Relaxed point defects in Hf2N2Te (C2/c)

Each is one defect in a periodic cell, named by the atoms that it adds and removes. Nearby atoms may have rearranged, and its site needn't be the most stable one. Unless it was free, the lattice is the bulk crystal's, which may come from another functional.

Hf in place of one N atom (Hf25N23Te12, charge -3, atomic moments summing to 1.3 μB), loosely relaxed in r2SCAN:
60
Lattice="4.4918 -6.1444 7.0163 4.4918 6.1444 7.0163 -8.6295 -6.1444 6.9192" pbc="T T T"
Te -0.572 -0.597 1.731
N 1.777 -2.049 4.337
Hf 1.267 0.132 4.274
Te -1.538 -3.479 5.265
N 1.673 -4.127 6.226
N 1.724 -0.016 6.331
Hf 2.406 2.041 6.347
Hf -4.311 -4.126 6.412
Hf 2.233 -2.048 6.394
Hf -6.405 -6.255 7.46
Hf 0.105 -4.131 7.618
Hf 0.137 0.033 7.633
N -5.885 -4.132 7.717
N 0.712 -6.174 7.822
N 0.661 -2.074 7.813
N 0.742 2.035 7.873
Te -2.584 -4.857 8.718
Te 3.869 -1.864 8.721
Te -2.622 -0.732 8.765
Te 4.022 1.721 8.798
Hf 5.393 -4.201 9.028
N -6.044 -6.087 9.534
N 0.654 -8.205 9.694
N 0.639 -4.116 9.672
N 0.647 -0.012 9.697
Hf -5.347 -8.153 9.829
Hf 1.261 -6.164 9.845
Hf 1.215 -2.073 9.84
Hf 1.246 2.029 9.888
Hf -5.156 -4.142 9.994
Hf -0.887 -8.22 11.111
Hf -0.911 -4.12 11.126
Hf -0.892 0.003 11.127
Hf 5.664 -2.156 11.23
Hf 5.716 2.034 11.184
N -0.27 -6.162 11.298
N -0.301 -2.088 11.295
N 6.254 -0.054 11.345
N -0.312 2.03 11.303
Te -3.606 -7.368 12.126
Te 2.969 -5.492 12.252
Te -3.539 -3.249 12.257
Te 2.934 -1.437 12.286
N -0.317 -8.197 13.129
N -0.351 -4.132 13.148
N -0.298 -0.058 13.119
Hf 0.273 -6.157 13.337
Hf 0.285 -2.094 13.323
N 6.19 -2.091 13.271
Hf 6.753 -0.041 13.418
Hf -1.92 -8.168 14.489
Hf -1.882 -4.115 14.639
Hf 4.627 -2.13 14.655
N -1.299 -6.143 14.781
N -1.244 -2.101 14.782
Te 1.912 -2.821 15.76
N -1.568 -8.335 16.577
N -1.357 -4.117 16.681
Hf -0.869 -6.228 16.836
Te 0.861 -5.372 19.214

Hf in place of one N atom (Hf25N23Te12, charge +2, atomic moments summing to 0.8 μB), loosely relaxed in r2SCAN:
60
Lattice="4.4918 -6.1444 7.0163 4.4918 6.1444 7.0163 -8.6295 -6.1444 6.9192" pbc="T T T"
Hf 1.133 -0.139 4.058
N 1.703 -2.096 4.216
Te -1.568 -3.305 5.16
N 1.646 -4.137 6.1
N 1.629 -0.067 6.079
Hf -4.247 -4.128 6.242
Hf 2.369 1.881 6.186
Hf 2.246 -2.1 6.306
Hf -6.395 -6.186 7.49
Hf 0.108 -4.181 7.543
Hf 0.11 -0.01 7.549
N 0.825 -6.313 7.75
N -5.791 -4.144 7.697
N 0.684 -2.094 7.71
N 0.91 2.087 7.766
Hf 2.468 3.918 8.222
Te -2.58 -4.964 8.632
Te -2.609 -0.879 8.616
Te 4.011 -6.085 8.671
Te 3.947 -2.453 8.701
Te 3.964 1.448 8.662
N 0.737 -8.258 9.606
N -5.945 -6.138 9.608
N 0.597 -4.137 9.571
N 0.564 -0.072 9.584
Hf -5.294 -8.248 9.749
Hf -5.212 -4.166 9.685
Hf 1.211 -2.103 9.764
Hf 1.228 -6.127 9.87
Hf 1.225 1.891 9.903
Hf -0.879 -8.248 10.991
Hf -0.95 -4.133 11.071
Hf 5.646 -2.025 11.128
Hf -0.976 -0.081 11.054
Hf 5.632 2.017 11.058
N -0.298 -2.118 11.243
N 6.187 -0.05 11.211
N -0.303 -6.19 11.253
N -0.343 1.966 11.26
Te -3.642 -7.543 12.137
Te -3.607 -3.398 12.134
Te 2.962 -5.268 12.223
Te 2.897 -1.194 12.154
N -0.413 -8.249 13.08
N -0.392 -4.149 13.104
N 6.293 -2.148 13.129
N -0.393 -0.066 13.08
Hf 6.788 0.008 13.217
Hf 0.229 -6.206 13.294
Hf 0.256 -2.089 13.278
Hf -1.947 -8.26 14.511
Hf -1.923 -4.134 14.521
Hf 4.361 -2.13 14.482
N -1.344 -6.203 14.719
N -1.306 -2.075 14.735
Te 1.882 -2.952 15.702
N -1.459 -8.3 16.624
N -1.416 -4.14 16.593
Hf -0.808 -6.223 16.729
Te 0.86 -5.477 19.133

Hf in place of one N atom (Hf25N23Te12, charge +4, atomic moments summing to 0.8 μB), loosely relaxed in r2SCAN:
60
Lattice="4.4918 -6.1444 7.0163 4.4918 6.1444 7.0163 -8.6295 -6.1444 6.9192" pbc="T T T"
Te -0.523 -0.57 1.733
Hf 1.06 -0.229 4.228
N 1.845 -2.108 4.269
Te -1.517 -3.286 5.225
N 1.728 -4.111 6.194
N 1.678 0.028 6.163
Hf -4.235 -4.099 6.305
Hf 2.293 -2.072 6.39
Hf 2.3 2.01 6.537
Hf -6.359 -6.204 7.461
Hf 0.111 -4.119 7.616
Hf 0.07 -0.027 7.641
N -5.864 -4.099 7.713
N 0.768 -6.167 7.791
N 0.74 -2.045 7.774
N 0.769 2.027 7.85
Te -2.526 -5.124 8.643
Te -2.64 -0.978 8.744
Te 3.898 -1.908 8.762
Te 3.999 1.696 8.805
Hf 5.443 -4.197 9.24
N 0.593 -4.095 9.65
N 0.645 -8.195 9.674
Hf -4.867 -4.008 9.717
N 0.589 -0.014 9.661
Hf -5.152 -8.449 9.847
N -6.18 -5.603 9.809
Hf 1.247 -6.141 9.876
Hf 1.194 -2.061 9.881
Hf 1.256 2.029 9.913
Hf -0.921 -8.199 11.083
Hf -0.954 -4.114 11.112
Hf -0.949 -0.02 11.101
Hf 5.671 2.025 11.195
N -0.272 -6.15 11.307
N -0.306 -2.087 11.327
Hf 5.512 -1.88 11.28
N 6.25 -0.011 11.343
N -0.288 2.025 11.313
Te -3.597 -7.38 12.148
Te 2.953 -5.289 12.225
Te -3.614 -3.323 12.22
Te 2.882 -1.2 12.287
N -0.356 -8.197 13.122
N -0.361 -0.045 13.126
N -0.406 -4.12 13.175
N 6.164 -2.141 13.174
Hf 0.295 -6.14 13.32
Hf 0.291 -2.078 13.346
Hf 6.796 -0.004 13.422
Hf -1.911 -8.141 14.441
Hf -1.896 -4.14 14.606
Hf 4.586 -2.081 14.674
N -1.305 -6.182 14.819
N -1.234 -2.03 14.922
Te 1.976 -3.047 15.72
N -1.617 -8.448 16.69
N -1.304 -4.201 16.689
Hf -0.802 -6.268 16.837
Te 0.885 -5.416 19.244

Hf in place of one N atom (Hf25N23Te12, charge +6, atomic moments summing to 0.6 μB), loosely relaxed in r2SCAN:
60
Lattice="4.4918 -6.1444 7.0163 4.4918 6.1444 7.0163 -8.6295 -6.1444 6.9192" pbc="T T T"
Te -0.488 -0.796 1.718
N 1.74 1.782 3.958
N 1.873 -2.102 4.249
Hf 0.974 -0.25 4.347
Te -1.532 -3.299 5.25
N 1.699 -4.142 6.162
N 1.677 -0.083 6.208
Hf -4.191 -4.155 6.251
Hf 2.33 -2.134 6.367
Hf 2.293 1.952 6.381
Hf -6.442 -6.388 7.23
Hf 0.108 -4.158 7.611
Hf 0.105 -0.084 7.666
N 0.793 -6.197 7.78
N 0.789 -2.119 7.799
N 0.8 1.987 7.783
N -6.13 -4.362 8.003
Te -2.649 -5.062 8.694
Te -2.567 -0.922 8.694
Te 4.008 1.609 8.681
Te 3.983 -1.972 8.759
Hf 5.242 -4.397 9.126
N 0.646 -8.243 9.65
N 0.599 -4.16 9.658
N 0.663 -0.054 9.656
Hf -5.121 -8.476 9.819
Hf 1.311 2.01 9.842
Hf 1.248 -6.2 9.862
Hf -5.047 -3.841 9.879
Hf 1.229 -2.127 9.881
Hf -0.899 -0.045 11.026
Hf -0.914 -8.261 11.072
Hf -0.942 -4.148 11.088
Hf 5.66 -1.907 11.225
Hf 5.651 2.014 11.156
N -0.269 -6.226 11.316
N -0.279 -2.114 11.303
N 6.32 -0.011 11.321
N -0.222 1.984 11.289
Te -3.621 -7.266 12.138
Te 2.952 -5.292 12.203
Te 2.966 -1.247 12.242
Te -3.572 -3.143 12.285
N -0.347 -4.141 13.144
N 6.21 -2.143 13.146
N -0.35 -0.071 13.09
N -0.407 -8.324 13.19
Hf 0.306 -6.148 13.301
Hf 0.36 -2.12 13.311
Hf 6.826 -0.006 13.403
Hf -1.92 -8.048 14.483
Hf -1.892 -4.125 14.556
Hf 4.631 -2.112 14.627
N -1.277 -6.147 14.761
N -1.202 -2.066 14.865
Te 2.005 -3.011 15.706
N -1.388 -8.189 16.609
N -1.357 -4.178 16.633
Hf -0.702 -6.167 16.812
Te 0.894 -5.219 19.189

Hf in place of one N atom (Hf25N23Te12, charge -2, atomic moments summing to 0.6 μB), loosely relaxed in r2SCAN:
60
Lattice="4.4918 -6.1444 7.0163 4.4918 6.1444 7.0163 -8.6295 -6.1444 6.9192" pbc="T T T"
Hf 1.099 -0.129 4.049
N 1.753 -2.108 4.231
Te -1.566 -3.337 5.127
Hf 2.321 1.901 6.027
N 1.589 -4.088 6.115
N 1.639 -0.094 6.056
Hf -4.285 -4.121 6.249
Hf 2.264 -2.089 6.314
Hf -6.427 -6.172 7.514
Hf 0.039 -4.071 7.515
Hf 0.172 0.056 7.539
N 0.45 -6.141 7.671
N -5.819 -4.126 7.683
N 0.72 -2.025 7.733
N 0.994 2.037 7.79
Hf 2.683 3.697 8.243
Te -2.607 -0.78 8.642
Te 3.901 -6.025 8.693
Te -2.648 -4.833 8.654
Te 3.976 -2.526 8.723
Te 4.01 1.193 8.724
N 0.888 -8.299 9.566
N -5.962 -6.154 9.591
Hf 1.19 -6.171 9.645
N 0.569 -4.073 9.568
N 0.533 -0.079 9.618
Hf -5.31 -4.134 9.742
Hf -5.31 -8.234 9.754
Hf 1.225 -2.085 9.761
Hf 1.254 1.863 9.913
Hf -0.779 -8.264 10.913
Hf -0.927 -4.14 11.038
Hf -0.979 -0.073 11.059
Hf 5.647 2.004 11.059
N -0.283 -6.189 11.183
Hf 5.68 -2.046 11.222
N -0.322 -2.104 11.251
N 6.253 -0.037 11.292
N -0.359 1.966 11.26
Te -3.616 -7.605 12.126
Te 2.904 -1.31 12.137
Te 2.934 -5.367 12.231
Te -3.628 -3.471 12.17
N -0.397 -8.237 13.068
N -0.399 -4.152 13.09
N -0.413 -0.057 13.103
Hf 0.225 -6.209 13.226
Hf 0.231 -2.091 13.267
N 6.375 -2.118 13.262
Hf 6.68 -0.009 13.366
Hf -1.926 -8.232 14.528
Hf -1.931 -4.149 14.547
Hf 4.494 -2.12 14.477
N -1.315 -6.186 14.713
N -1.304 -2.078 14.721
Te 1.921 -2.809 15.686
N -1.469 -8.256 16.608
N -1.397 -4.139 16.589
Hf -0.822 -6.222 16.761
Te 0.85 -5.511 19.137

Hf in place of one N atom (Hf25N23Te12, charge -4, atomic moments summing to 0.7 μB), loosely relaxed in r2SCAN:
60
Lattice="4.4918 -6.1444 7.0163 4.4918 6.1444 7.0163 -8.6295 -6.1444 6.9192" pbc="T T T"
Te -0.566 -0.559 1.721
N 1.77 -2.033 4.334
Hf 1.293 0.242 4.295
Te -1.529 -3.508 5.246
N 1.673 -4.123 6.241
Hf 2.382 2.063 6.343
Hf -4.3 -4.122 6.405
Hf 2.219 -2.033 6.375
N 1.752 -0.004 6.359
Hf -6.402 -6.258 7.447
Hf 0.112 -4.127 7.606
Hf 0.152 0.047 7.625
N -5.883 -4.132 7.702
N 0.706 -6.174 7.836
N 0.646 -2.065 7.815
N 0.762 2.042 7.89
Te -2.564 -4.872 8.706
Te 3.851 -1.867 8.725
Te -2.63 -0.744 8.771
Te 4.038 1.735 8.86
Hf 5.414 -4.188 9.006
N -6.037 -6.087 9.516
N 0.659 -8.205 9.706
N 0.637 -4.114 9.676
N 0.644 -0.006 9.699
Hf -5.364 -8.131 9.831
Hf 1.255 -6.16 9.85
Hf 1.202 -2.07 9.83
Hf 1.249 2.03 9.892
Hf -5.147 -4.142 9.955
Hf -0.883 -8.218 11.111
Hf -0.915 -4.114 11.125
Hf -0.892 0.005 11.123
Hf 5.738 2.034 11.183
N -0.286 -6.156 11.297
Hf 5.665 -2.221 11.254
N -0.313 -2.082 11.293
N -0.316 2.034 11.306
N 6.254 -0.064 11.353
Te -3.613 -7.394 12.132
Te -3.532 -3.282 12.249
Te 2.947 -5.545 12.273
Te 2.937 -1.465 12.258
N -0.309 -8.196 13.126
N -0.357 -4.13 13.146
N -0.291 -0.055 13.113
Hf 0.267 -6.15 13.33
Hf 0.278 -2.099 13.319
N 6.205 -2.077 13.303
Hf 6.751 -0.04 13.416
Hf -1.923 -8.169 14.475
Hf -1.887 -4.121 14.655
Hf 4.639 -2.125 14.66
N -1.306 -6.149 14.774
N -1.254 -2.105 14.773
Te 1.91 -2.811 15.773
N -1.595 -8.356 16.563
N -1.346 -4.126 16.683
Hf -0.885 -6.258 16.836
Te 0.848 -5.398 19.209

Hf in place of one Te atom (Hf25N24Te11, charge +2), loosely relaxed in r2SCAN:
60
Lattice="4.4918 -6.1444 7.0163 4.4918 6.1444 7.0163 -8.6295 -6.1444 6.9192" pbc="T T T"
Te -0.518 -0.458 1.732
Hf 1.146 0.029 4.177
N 1.735 2.065 4.302
N 1.746 -2.033 4.367
Te -1.512 -3.457 5.298
N 1.637 0.073 6.201
Hf -4.326 -4.08 6.34
N 2.032 -4.075 6.367
Hf 2.269 -1.94 6.41
Hf 2.292 2.056 6.396
Hf 4.395 -4.004 7.306
Hf -6.41 -6.209 7.594
N -6.197 -4.081 7.689
Hf 0.205 -4.072 7.662
Hf 0.1 0.026 7.665
N 0.705 -6.143 7.804
N 0.762 -2.008 7.841
N 0.752 2.061 7.862
Te -2.631 -4.646 8.696
Te -2.588 -0.624 8.736
Te 3.988 1.316 8.801
N -5.912 -6.144 9.631
N 0.677 -8.186 9.703
N 0.665 -4.081 9.681
N 0.672 0.016 9.697
Hf -5.334 -8.205 9.821
Hf -5.411 -4.071 9.781
Hf 1.228 -6.136 9.888
Hf 1.275 -2.033 9.888
Hf 1.308 2.045 9.886
Hf -0.867 -8.188 11.129
Hf -0.926 -4.075 11.107
Hf -0.861 0.007 11.113
Hf 5.615 -2.028 11.193
Hf 5.694 2.062 11.217
N -0.321 -6.136 11.299
N -0.278 -2.039 11.287
N -0.267 2.056 11.326
N 6.24 0.011 11.391
Te 2.931 -5.47 12.246
Te -3.657 -3.557 12.19
Te 2.96 -1.472 12.175
Te -3.665 -7.862 12.328
N -0.4 -4.079 13.138
N -0.371 -8.178 13.204
N 6.14 -2.094 13.212
N -0.375 -0.004 13.192
Hf 0.234 -2.058 13.344
Hf 0.243 -6.101 13.352
Hf 6.746 -0.051 13.417
Hf -1.941 -8.098 14.603
Hf -1.968 -4.09 14.588
Hf 4.609 -2.073 14.675
N -1.304 -6.068 14.777
N -1.321 -2.094 14.793
Te 1.901 -2.54 15.765
N -1.491 -8.153 16.636
N -1.462 -4.084 16.679
Hf -0.849 -6.131 16.818
Te 0.897 -5.756 19.132

Hf in place of one Te atom (Hf25N24Te11, charge +4, atomic moments summing to 1.2 μB), relaxed in r2SCAN:
60
Lattice="4.4918 -6.1444 7.0163 4.4918 6.1444 7.0163 -8.6295 -6.1444 6.9192" pbc="T T T"
Te -0.513 -0.407 1.724
Hf 1.133 0.044 4.171
N 1.736 2.071 4.306
N 1.729 -2.042 4.368
Te -1.505 -3.464 5.313
N 1.619 0.077 6.188
Hf -4.288 -4.089 6.321
N 2.159 -4.072 6.442
Hf 2.246 -1.91 6.362
Hf 2.301 2.042 6.405
Hf 4.42 -4.009 7.226
Hf -6.4 -6.24 7.58
N -6.334 -4.076 7.674
Hf 0.222 -4.065 7.677
Hf 0.086 0.029 7.669
N 0.706 -6.142 7.804
N 0.789 -1.999 7.844
N 0.768 2.06 7.869
Te -2.649 -4.665 8.706
Te -2.592 -0.666 8.746
Te 3.997 1.174 8.809
N -5.922 -6.147 9.619
N 0.683 -8.186 9.709
N 0.649 -4.074 9.692
N 0.65 0.023 9.7
Hf -5.336 -8.209 9.809
Hf -5.439 -4.064 9.76
Hf 1.221 -6.126 9.905
Hf 1.213 -2.018 9.925
Hf 1.329 2.035 9.893
Hf -0.857 -8.194 11.116
Hf -0.953 -4.082 11.111
Hf -0.87 0.019 11.111
Hf 5.641 -2.018 11.247
Hf 5.69 2.033 11.191
N -0.325 -6.14 11.305
N -0.303 -2.035 11.303
N -0.247 2.057 11.331
N 6.267 0.016 11.422
Te 2.973 -1.477 12.132
Te 2.934 -5.465 12.239
Te -3.673 -3.499 12.198
Te -3.677 -7.784 12.351
N -0.401 -4.076 13.136
N -0.354 -8.185 13.211
N 6.149 -2.098 13.235
N -0.373 0 13.202
Hf 0.273 -6.083 13.343
Hf 0.246 -2.067 13.352
Hf 6.745 -0.079 13.441
Hf -1.9 -8.065 14.557
Hf -1.977 -4.095 14.571
Hf 4.598 -2.084 14.7
N -1.282 -6.062 14.766
N -1.313 -2.098 14.792
Te 1.894 -2.6 15.795
N -1.531 -8.141 16.614
N -1.484 -4.086 16.667
Hf -0.843 -6.138 16.798
Te 0.908 -5.702 19.091

Hf in place of one Te atom (Hf25N24Te11, charge +6), loosely relaxed in r2SCAN:
60
Lattice="4.4918 -6.1444 7.0163 4.4918 6.1444 7.0163 -8.6295 -6.1444 6.9192" pbc="T T T"
Te -0.507 -0.592 1.687
Hf 1.094 0.03 4.134
N 1.655 -2.124 4.318
N 1.66 2.089 4.304
Te -1.434 -3.368 5.243
N 1.62 0.047 6.145
Hf -3.995 -4.084 6.208
Hf 2.123 -1.959 6.286
Hf 2.275 2.038 6.363
N 2.397 -4.032 6.858
Hf 4.437 -4.096 7.256
Hf -6.339 -6.229 7.603
Hf 0.056 0.034 7.64
N 0.658 -6.123 7.802
Hf 0.167 -4.058 7.771
N 0.723 -1.996 7.828
N 0.764 2.069 7.825
Te -2.648 -4.647 8.747
Te 3.96 0.956 8.696
Te -2.596 -0.632 8.782
N -5.895 -6.157 9.648
N 0.688 -8.181 9.686
N 0.646 -4.066 9.734
N 0.626 0.034 9.672
Hf -5.346 -8.233 9.794
Hf -5.499 -4.057 9.805
Hf 1.362 2.025 9.832
Hf 1.241 -6.134 9.914
Hf 1.17 -1.982 9.934
Hf 5.522 1.984 10.881
Hf -0.824 -8.212 11.105
Hf -0.946 -4.082 11.133
Hf -0.863 0.063 11.119
N -0.307 -6.159 11.325
N -0.313 -1.999 11.329
Hf 5.655 -1.965 11.269
N -0.164 2.061 11.297
N 6.227 0.127 11.435
Te 2.973 -1.431 12.104
Te 2.944 -5.406 12.217
Te -3.677 -3.545 12.195
Te -3.734 -7.802 12.533
N -0.338 -4.064 13.146
N -0.262 -8.26 13.232
N 6.181 -2.056 13.233
N -0.323 0.082 13.24
Hf 0.327 -6.073 13.334
Hf 0.278 -2.037 13.355
Hf 6.681 -0.03 13.464
Hf -1.953 -4.099 14.493
Hf -1.771 -8.082 14.554
N -1.264 -6.079 14.727
Hf 4.579 -2.076 14.695
N -1.316 -2.076 14.764
N -2.194 -10.188 14.897
Te 1.885 -2.607 15.856
N -1.506 -8.097 16.645
N -1.509 -4.087 16.566
Hf -0.824 -6.105 16.774
Te 0.9 -5.759 19.13

Hf in place of one Te atom (Hf25N24Te11, charge -2), loosely relaxed in r2SCAN:
60
Lattice="4.4918 -6.1444 7.0163 4.4918 6.1444 7.0163 -8.6295 -6.1444 6.9192" pbc="T T T"
Te -0.529 -0.599 1.727
Hf 1.104 0.061 4.125
N 1.741 -1.994 4.355
N 1.814 2.053 4.375
Te -1.45 -3.509 5.336
N 2.083 -4.067 6.242
N 1.63 0.069 6.199
Hf -4.444 -4.092 6.407
Hf 2.325 -1.93 6.404
Hf 2.308 2.054 6.404
Hf 4.323 -3.981 7.528
Hf -6.484 -6.221 7.571
N -6.276 -4.074 7.562
Hf 0.347 -4.058 7.619
Hf 0.133 0.025 7.684
N 0.726 -6.146 7.791
N 0.798 -1.993 7.842
N 0.755 2.057 7.893
Te -2.746 -4.606 8.685
Te -2.585 -0.627 8.76
Te 3.991 1.318 8.777
N -5.97 -6.151 9.602
N 0.711 -8.168 9.71
Hf -5.5 -4.089 9.688
N 0.547 -4.072 9.687
N 0.709 0.002 9.715
Hf -5.354 -8.183 9.841
Hf 1.279 -6.08 9.839
Hf 1.34 -2.108 9.858
Hf 1.317 2.046 9.915
Hf -0.839 -8.179 11.139
Hf -0.95 -4.07 11.114
Hf 5.589 -2.104 11.136
Hf -0.844 -0.008 11.121
N -0.305 -6.127 11.298
N -0.27 -2.05 11.296
N -0.266 2.054 11.321
Hf 5.728 2.085 11.287
N 6.229 -0.02 11.374
Te -3.64 -7.927 12.242
Te -3.632 -3.564 12.241
Te 2.967 -1.398 12.183
Te 2.918 -5.441 12.284
N -0.386 -8.161 13.205
N -0.392 -4.085 13.161
N 6.136 -2.103 13.205
N -0.403 -0.026 13.183
Hf 0.241 -2.057 13.337
Hf 0.221 -6.111 13.352
Hf 6.791 -0.073 13.403
Hf -2.016 -8.096 14.61
Hf -1.946 -4.069 14.611
Hf 4.637 -2.073 14.676
N -1.329 -6.071 14.786
N -1.297 -2.086 14.787
Te 1.931 -2.539 15.741
N -1.481 -8.158 16.627
N -1.423 -4.074 16.703
Hf -0.87 -6.129 16.851
Te 0.892 -5.618 19.133

Hf in place of one Te atom (Hf25N24Te11, charge -4), loosely relaxed in r2SCAN:
60
Lattice="4.4918 -6.1444 7.0163 4.4918 6.1444 7.0163 -8.6295 -6.1444 6.9192" pbc="T T T"
Te -0.541 -0.716 1.748
Hf 1.136 0.018 4.165
N 1.786 2.039 4.348
N 1.858 -1.988 4.418
Te -1.358 -3.508 5.35
N 1.701 0.076 6.211
N 2.42 -4.051 6.326
Hf -4.581 -4.101 6.425
Hf 2.562 -1.919 6.438
Hf 2.324 2.062 6.395
Hf -6.525 -6.286 7.565
N -6.45 -4.099 7.582
Hf 0.473 -4.047 7.555
Hf 4.216 -4.113 7.723
Hf 0.214 -0.02 7.679
N 0.704 -6.182 7.809
N 0.97 -1.99 7.84
N 0.775 2.028 7.904
Te -2.853 -4.586 8.671
Te -2.613 -0.651 8.75
Te 3.985 1.343 8.748
N -6.014 -6.168 9.577
Hf -5.575 -4.079 9.632
N 0.721 -8.2 9.727
N 0.531 -4.062 9.658
N 0.714 -0.025 9.731
Hf 1.282 -6.07 9.804
Hf -5.309 -8.186 9.856
Hf 1.392 -2.147 9.871
Hf 1.317 2.025 9.93
Hf -0.863 -8.184 11.126
Hf -0.955 -4.081 11.101
Hf 5.528 -2.122 11.123
Hf -0.869 -0.028 11.112
N -0.263 -6.13 11.289
N -0.279 -2.071 11.295
N -0.262 2.03 11.323
N 6.216 -0.058 11.366
Hf 5.859 2.086 11.464
Te -3.531 -7.227 11.972
Te -3.629 -3.288 12.238
Te 2.933 -5.523 12.337
Te 2.933 -1.377 12.253
N -0.408 -4.107 13.15
N -0.485 -8.178 13.192
N 6.104 -2.145 13.201
N -0.46 -0.052 13.171
Hf 0.233 -2.073 13.327
Hf 0.169 -6.134 13.362
Hf 6.734 -0.108 13.39
Hf -2.204 -8.11 14.509
Hf -1.968 -4.065 14.634
Hf 4.635 -2.099 14.698
N -1.399 -6.083 14.765
N -1.264 -2.113 14.8
Te 1.941 -2.675 15.727
N -1.618 -8.172 16.546
N -1.418 -4.086 16.698
Hf -0.919 -6.155 16.831
Te 0.884 -5.409 19.111

Hf in place of one Te atom (Hf25N24Te11, charge +3, atomic moments summing to 0.4 μB), loosely relaxed in r2SCAN:
60
Lattice="4.4918 -6.1444 7.0163 4.4918 6.1444 7.0163 -8.6295 -6.1444 6.9192" pbc="T T T"
Te -0.515 -0.423 1.73
Hf 1.137 0.046 4.167
N 1.742 2.071 4.31
N 1.728 -2.036 4.356
Te -1.509 -3.455 5.304
N 1.619 0.075 6.191
Hf -4.305 -4.091 6.335
N 2.065 -4.07 6.385
Hf 2.244 -1.935 6.357
Hf 2.3 2.042 6.405
Hf 4.425 -4.018 7.221
Hf -6.413 -6.206 7.589
N -6.234 -4.075 7.676
Hf 0.211 -4.062 7.667
Hf 0.093 0.026 7.664
N 0.706 -6.138 7.812
N 0.781 -2 7.848
N 0.765 2.062 7.87
Te -2.636 -4.67 8.7
Te -2.592 -0.658 8.742
Te 3.99 1.195 8.809
N -5.92 -6.14 9.626
N 0.68 -8.185 9.709
N 0.653 -4.073 9.69
N 0.653 0.023 9.7
Hf -5.343 -8.205 9.807
Hf -5.422 -4.062 9.768
Hf 1.228 -6.125 9.895
Hf 1.22 -2.018 9.918
Hf 1.319 2.036 9.893
Hf -0.857 -8.189 11.123
Hf -0.943 -4.082 11.11
Hf -0.87 0.02 11.118
Hf 5.689 2.038 11.21
N -0.321 -6.136 11.304
N -0.299 -2.036 11.3
Hf 5.645 -2.015 11.251
N -0.255 2.057 11.331
N 6.263 0.014 11.412
Te 2.972 -1.475 12.142
Te 2.933 -5.455 12.245
Te -3.667 -3.536 12.195
Te -3.679 -7.814 12.362
N -0.402 -4.074 13.137
N -0.347 -8.18 13.203
N 6.156 -2.096 13.237
N -0.374 -0.002 13.196
Hf 0.264 -6.084 13.346
Hf 0.233 -2.06 13.358
Hf 6.753 -0.043 13.443
Hf -1.895 -8.091 14.562
Hf -1.977 -4.094 14.578
Hf 4.609 -2.076 14.694
N -1.289 -6.061 14.765
N -1.32 -2.095 14.791
Te 1.893 -2.587 15.794
N -1.52 -8.144 16.623
N -1.483 -4.084 16.669
Hf -0.851 -6.135 16.802
Te 0.902 -5.757 19.1

Hf in place of one Te atom (Hf25N24Te11, charge +1, atomic moments summing to 0.6 μB), relaxed in r2SCAN:
60
Lattice="4.4918 -6.1444 7.0163 4.4918 6.1444 7.0163 -8.6295 -6.1444 6.9192" pbc="T T T"
Te -0.523 -0.512 1.742
Hf 1.131 0.028 4.161
N 1.743 2.062 4.306
N 1.74 -2.03 4.359
Te -1.514 -3.418 5.298
N 1.631 0.072 6.194
Hf -4.338 -4.081 6.343
N 2.011 -4.074 6.355
Hf 2.277 -1.943 6.404
Hf 2.294 2.058 6.386
Hf 4.366 -3.978 7.381
Hf -6.436 -6.204 7.591
N -6.172 -4.075 7.697
Hf 0.218 -4.075 7.651
Hf 0.104 0.026 7.665
N 0.718 -6.144 7.805
N 0.77 -2.005 7.843
N 0.757 2.063 7.862
Te -2.634 -4.686 8.692
Te -2.586 -0.664 8.739
Te 3.99 1.337 8.81
N -5.919 -6.143 9.632
N 0.668 -8.181 9.698
N 0.652 -4.079 9.678
N 0.676 0.016 9.697
Hf -5.336 -8.198 9.827
Hf -5.411 -4.077 9.771
Hf 1.248 -6.134 9.875
Hf 1.302 -2.045 9.88
Hf 1.3 2.05 9.887
Hf -0.873 -8.183 11.13
Hf -0.922 -4.074 11.103
Hf -0.863 -0.002 11.111
Hf 5.597 -2.041 11.175
Hf 5.695 2.059 11.229
N -0.311 -6.135 11.298
N -0.27 -2.045 11.287
N -0.275 2.055 11.323
N 6.242 0.006 11.387
Te -3.652 -3.587 12.188
Te 2.957 -1.398 12.183
Te -3.657 -7.89 12.309
Te 2.928 -5.42 12.256
N -0.403 -4.081 13.141
N -0.371 -8.176 13.198
N 6.133 -2.1 13.2
N -0.39 -0.005 13.188
Hf 0.244 -6.102 13.348
Hf 0.235 -2.056 13.344
Hf 6.77 -0.054 13.415
Hf -1.946 -8.098 14.606
Hf -1.962 -4.087 14.597
Hf 4.608 -2.068 14.663
N -1.298 -6.067 14.784
N -1.315 -2.093 14.794
Te 1.901 -2.569 15.761
N -1.49 -8.152 16.641
N -1.457 -4.083 16.687
Hf -0.845 -6.132 16.831
Te 0.898 -5.735 19.142
